Relaxed structures from a DFT study of these cases:
- an inhibitor layer of butylamine (bound by BuNH2 + OH* → C4H10N* + H2O) on amorphous Al2O3 with 7.2 OH per nm²
- a full inhibitor layer of butylamine (bound by BuNH2 + OH* → C4H10N* + H2O) on amorphous Al2O3 with 7.2 OH per nm²

They can include metastable forms and reference structures, such as a clean host or a free molecule. Learned potentials proposed many of the starting structures, and made any amorphous part.

A slab (Al36C12H41N3O58), relaxed in r2SCAN+rVV10 with the first 52 atoms held:
150
Lattice="10.3634 0 0 -0.0736 10.699 0 0 0 32.5" pbc="T T F"
H 0.559 4.656 6
H 9.607 0.713 6.199
H 5.632 10.403 6.731
O 0.467 5.129 6.829
O 9.748 10.666 6.761
H 9.216 6.821 7.071
O 5.081 10.394 7.52
H 5.85 3.325 7.611
H 1.074 0.032 7.696
O 8.667 6.339 7.703
O 9.895 2.857 7.856
O 7.309 9.059 7.923
O 7.394 1.112 8.008
O 5.21 2.731 8.013
O 2.407 3.369 8.13
Al 9.449 4.684 8.081
Al 1.776 5.05 8.104
O 2.843 6.349 8.106
Al 8.641 10.293 8.097
O 1.708 0.529 8.281
Al 1.059 2.227 8.485
Al 5.694 1.061 8.626
O 7.882 4.029 8.639
O 9.609 8.793 8.656
Al 8.473 2.212 8.85
Al 5.698 9.097 8.78
Al 8.071 7.672 8.858
O 3.776 9.044 9.201
Al 3.864 3.176 9.336
O 0.419 4.942 9.326
O 9.387 0.712 9.424
Al 3.141 7.388 9.432
O 4.031 1.361 9.509
O 6.329 7.542 9.528
Al 2.936 10.63 9.5
O 5.972 10.427 9.972
Al 6.879 4.149 10.114
O 0.801 2.328 10.245
O 5.134 4.168 10.174
Al 10.305 8.272 10.16
O 1.593 7.613 10.329
O 9.011 7.104 10.36
O 7.605 2.534 10.503
O 2.728 4.054 10.619
Al 0.226 0.58 10.739
O 4.096 6.629 10.674
Al 0.954 4.024 10.781
O 1.936 10.629 10.955
O 7.274 5.504 11.122
Al 5.875 6.843 11.183
O 9.971 9.604 11.252
Al 4.009 4.947 11.604
Al 8.875 5.945 11.69
Al 5.941 10.126 11.664
O 10.108 4.637 11.936
Al 8.14 1.675 12.005
Al 1.965 7.242 12.114
O 9.874 1.361 12.225
O 6.336 8.392 12.161
O 7.335 0.221 12.377
O 5.281 5.899 12.585
Al 2.584 10.406 12.627
O 4.482 10.586 12.585
O 4.55 3.496 12.683
O 2.535 5.682 12.723
O 0.282 7.539 12.85
O 2.813 8.572 12.879
Al 10.047 9.229 12.926
O 2.385 1.423 13.219
O 7.544 2.755 13.367
O 8.671 5.946 13.461
O 0.938 10.217 13.524
Al 0.577 1.232 13.844
Al 3.489 2.598 13.76
Al 5.914 3.297 13.771
Al 9.941 4.567 13.794
Al 7.051 8.592 13.784
O 0.46 3.035 14.096
O 8.761 8.995 14.125
Al 5.005 0.092 14.325
Al 5.261 6.197 14.257
O 5.003 1.878 14.545
H 1.325 3.323 14.541
Al 2.448 5.47 14.643
O 9.301 1.025 14.741
O 0.685 5.599 14.665
Al -0.019 7.22 14.748
O 6.629 7.174 14.723
Al 2.871 8.425 14.685
O 6.461 9.991 14.734
O 2.806 3.771 14.807
O 6.143 4.717 14.847
O 3.73 6.792 14.842
Al 8.391 2.5 14.959
Al 7.763 5.701 14.993
O 3.663 9.909 15.102
O 8.764 4.168 15.223
O 1.339 8.075 15.405
Al 8.08 10.523 15.353
H 2.297 0.427 15.693
N 1.354 0.817 15.806
H 0.719 10.689 16.017
O 7.375 1.558 16.087
N 8.945 6.805 16.083
H 6.436 1.712 16.228
H 8.497 7.689 16.336
H 2.023 2.523 16.782
N 2.377 5.552 16.756
O 8.549 9.713 16.809
H 4.369 4.903 16.876
C 1.311 1.715 16.969
H 0.314 2.169 17.015
H 1.732 4.811 17.003
H 1.922 6.434 16.987
H 4.102 1.633 17.055
H 10.119 5.403 17.11
H 4.129 7.459 17.126
C 9.448 6.228 17.356
C 3.64 5.41 17.518
H 8.283 10.105 17.641
H 2.871 10.162 17.588
H 6.236 6.257 17.689
H 0.54 7.783 17.678
H 8.618 5.775 17.916
H 6.139 8.724 17.928
C 4.156 1.176 18.047
C 4.173 6.761 17.967
H 5.085 0.603 18.098
C 10.131 7.255 18.25
C 2.954 0.277 18.32
C 1.612 1.011 18.291
H 3.487 4.765 18.39
H 0.809 0.291 18.493
C 5.608 6.703 18.47
H 9.402 8.027 18.514
H 3.521 7.168 18.75
H 4.222 1.987 18.779
C 6.14 8.087 18.815
H 1.579 1.755 19.096
H 7.164 8.042 19.193
H 1.109 5.903 19.263
H 5.677 6.038 19.338
H 2.996 10.504 19.301
C 0.351 6.653 19.52
H 5.519 8.564 19.578
H 1.736 8.279 19.886
H 9.931 6.113 20.066
C 0.968 7.715 20.421
H 0.211 8.432 20.75
H 1.427 7.281 21.311
